Relaxed structures: C2/m TaSb2(10-1) on Pm-3m ZrRh3(111)

3 cells of TaSb2(10-1) on 4 of ZrRh3(111), with [101] along [1-21]; the film is strained by +2.5% and +0.7% in the plane and −0.9% along its normal. The learned potential PET-MAD placed the film on the substrate, for up to three pairs of terminations. DFT then relaxed up to 6 Å on each side of the interface, with the rest of the substrate held and the rest of the film rigid, and the same atoms of each slab alone.

The interface (72 Rh, 36 Sb, 18 Ta and 24 Zr atoms), relaxed in r2SCAN+rVV10:
150
Lattice="0 9.6067 0 -11.0929 0 0 0 0 38.4" pbc="T T F"
Rh -11.09 1.613 7.261
Zr -8.317 1.602 7.283
Rh -5.544 1.613 7.261
Zr -2.771 1.602 7.283
Rh -9.714 4.001 7.259
Rh -6.923 3.999 7.259
Rh -4.167 4.001 7.259
Rh -1.376 3.999 7.259
Zr -11.09 6.405 7.283
Rh -8.317 6.417 7.261
Zr -5.544 6.405 7.283
Rh -2.771 6.417 7.261
Rh -9.696 8.802 7.259
Rh -6.941 8.804 7.259
Rh -4.149 8.802 7.259
Rh -1.394 8.804 7.259
Rh -9.702 0.806 9.46
Rh -6.938 0.804 9.461
Rh -4.156 0.806 9.46
Rh -1.392 0.804 9.461
Rh -8.32 3.197 9.461
Zr -5.55 3.205 9.463
Rh -2.774 3.197 9.461
Zr -0.004 3.205 9.463
Rh -9.712 5.608 9.461
Rh -6.929 5.609 9.46
Rh -4.165 5.608 9.461
Rh -1.383 5.609 9.46
Zr -8.323 8.009 9.463
Rh -5.547 8 9.461
Zr -2.777 8.009 9.463
Rh 0 8 9.461
Rh -8.32 0 11.722
Zr -5.546 0 11.722
Rh -2.773 0 11.722
Zr 0 0 11.722
Rh -9.706 2.402 11.722
Rh -6.933 2.402 11.722
Rh -4.16 2.402 11.722
Rh -1.387 2.402 11.722
Zr -8.32 4.803 11.722
Rh -5.546 4.803 11.722
Zr -2.773 4.803 11.722
Rh 0 4.803 11.722
Rh -9.706 7.205 11.722
Rh -6.933 7.205 11.722
Rh -4.16 7.205 11.722
Rh -1.387 7.205 11.722
Zr -2.765 1.604 13.95
Zr -5.547 6.393 13.937
Rh -11.091 1.619 14.006
Zr -8.327 1.607 13.952
Rh -5.546 1.599 13.956
Rh -9.72 4.001 14.016
Rh -6.941 3.993 13.958
Rh -4.151 3.992 13.955
Rh -1.371 3.999 14.012
Rh -8.328 6.403 13.994
Rh -2.765 6.401 13.989
Zr 0.001 6.405 13.976
Rh -9.709 8.81 13.996
Rh -6.946 8.797 13.965
Rh -4.148 8.797 13.96
Rh -1.38 8.809 13.991
Rh -9.682 0.826 16.245
Rh -6.934 0.804 16.201
Rh -4.159 0.799 16.195
Rh -1.408 0.824 16.241
Zr -5.546 3.209 16.194
Rh -6.948 5.57 16.187
Rh -4.145 5.568 16.185
Rh -5.545 8.002 16.159
Rh -8.323 3.208 16.276
Rh -2.768 3.208 16.26
Rh -9.703 5.612 16.292
Rh -1.39 5.608 16.284
Rh -11.091 8.012 16.28
Zr -8.335 8.016 16.282
Zr -2.757 8.016 16.264
Zr -11.09 3.228 16.372
Zr -11.089 0.16 18.346
Rh -4.216 7.103 18.35
Zr -5.55 9.568 18.322
Rh -6.889 2.367 18.43
Rh -4.191 2.366 18.418
Rh -5.542 4.751 18.414
Rh -6.852 7.095 18.36
Rh -8.328 0.094 18.545
Rh -2.763 0.075 18.536
Zr -8.329 4.827 18.453
Zr -2.766 4.814 18.451
Rh -1.422 7.174 18.544
Rh -0.004 4.817 18.577
Rh -9.675 7.179 18.589
Rh -1.49 2.403 18.692
Rh -9.604 2.416 18.752
Sb -7.536 8.231 20.475
Sb -3.702 8.295 20.487
Sb -0.064 8.023 20.58
Sb -7.562 2.698 20.847
Sb -0.052 2.852 20.762
Sb -3.685 2.689 20.868
Ta -9.418 0.619 21.494
Ta -1.789 0.634 21.488
Ta -5.633 0.686 21.593
Ta -5.612 7.28 22.287
Ta -9.284 7.224 22.368
Ta -1.951 7.228 22.36
Sb -7.447 5.034 22.606
Sb -3.784 5.033 22.604
Sb -0.068 5.051 22.658
Sb -7.489 9.145 23.524
Sb -3.742 9.154 23.523
Sb -0.069 9.098 23.556
Sb -9.321 2.175 24.115
Sb -5.615 2.182 24.128
Sb -1.907 2.176 24.114
Sb -9.303 6.158 24.937
Sb -5.614 6.195 24.884
Sb -1.929 6.161 24.932
Ta -7.458 4.035 25.399
Ta -3.771 4.035 25.397
Ta -0.069 4.029 25.416
Ta -7.463 0.973 26.076
Ta -3.766 0.973 26.076
Ta -0.068 0.973 26.076
Sb -9.311 8.455 26.637
Sb -5.614 8.455 26.637
Sb -1.916 8.455 26.637
Sb -9.313 2.796 27.37
Sb -5.616 2.796 27.37
Sb -1.918 2.796 27.37
Sb -7.464 5.555 27.938
Sb -3.766 5.555 27.938
Sb -0.069 5.555 27.938
Sb -7.459 9.602 28.961
Sb -3.761 9.602 28.961
Sb -0.063 9.602 28.961
Ta -9.312 7.325 29.236
Ta -5.614 7.325 29.236
Ta -1.916 7.325 29.236
Ta -9.314 4.309 29.784
Ta -5.616 4.309 29.784
Ta -1.919 4.309 29.784
Sb -7.461 2.352 30.668
Sb -3.763 2.352 30.668
Sb -0.066 2.352 30.668
Sb -7.462 6.171 31.18
Sb -3.764 6.171 31.18
Sb -0.067 6.171 31.18

The strained slab of C2/m TaSb2(10-1) alone (36 Sb and 18 Ta atoms), relaxed in r2SCAN+rVV10:
54
Lattice="0 9.6067 0 -11.0929 0 0 0 0 24" pbc="T T F"
Sb -7.46 8.4 6.592
Sb -3.762 8.4 6.592
Sb -0.064 8.4 6.592
Sb -7.46 2.603 7.076
Sb -3.762 2.603 7.076
Sb -0.064 2.603 7.076
Ta -9.309 0.643 7.921
Ta -5.611 0.643 7.921
Ta -1.913 0.643 7.921
Ta -9.309 7.225 8.463
Ta -5.611 7.225 8.463
Ta -1.913 7.225 8.463
Sb -7.46 4.969 8.79
Sb -3.762 4.969 8.79
Sb -0.065 4.969 8.79
Sb -7.46 9.045 9.793
Sb -3.762 9.045 9.793
Sb -0.064 9.045 9.793
Sb -9.309 2.139 10.393
Sb -5.611 2.139 10.393
Sb -1.914 2.139 10.393
Sb -9.309 6.172 11.106
Sb -5.611 6.172 11.106
Sb -1.914 6.172 11.106
Ta -7.46 4.033 11.627
Ta -3.763 4.033 11.627
Ta -0.065 4.033 11.627
Ta -7.46 0.946 12.319
Ta -3.762 0.946 12.319
Ta -0.064 0.946 12.319
Sb -9.308 8.427 12.88
Sb -5.61 8.427 12.88
Sb -1.913 8.427 12.88
Sb -9.31 2.769 13.612
Sb -5.612 2.769 13.612
Sb -1.914 2.769 13.612
Sb -7.46 5.528 14.18
Sb -3.763 5.528 14.18
Sb -0.065 5.528 14.18
Sb -7.455 9.575 15.203
Sb -3.757 9.575 15.203
Sb -0.06 9.575 15.203
Ta -9.308 7.298 15.478
Ta -5.61 7.298 15.478
Ta -1.913 7.298 15.478
Ta -9.31 4.282 16.027
Ta -5.613 4.282 16.027
Ta -1.915 4.282 16.027
Sb -7.457 2.325 16.911
Sb -3.76 2.325 16.911
Sb -0.062 2.325 16.911
Sb -7.459 6.144 17.422
Sb -3.761 6.144 17.422
Sb -0.063 6.144 17.422
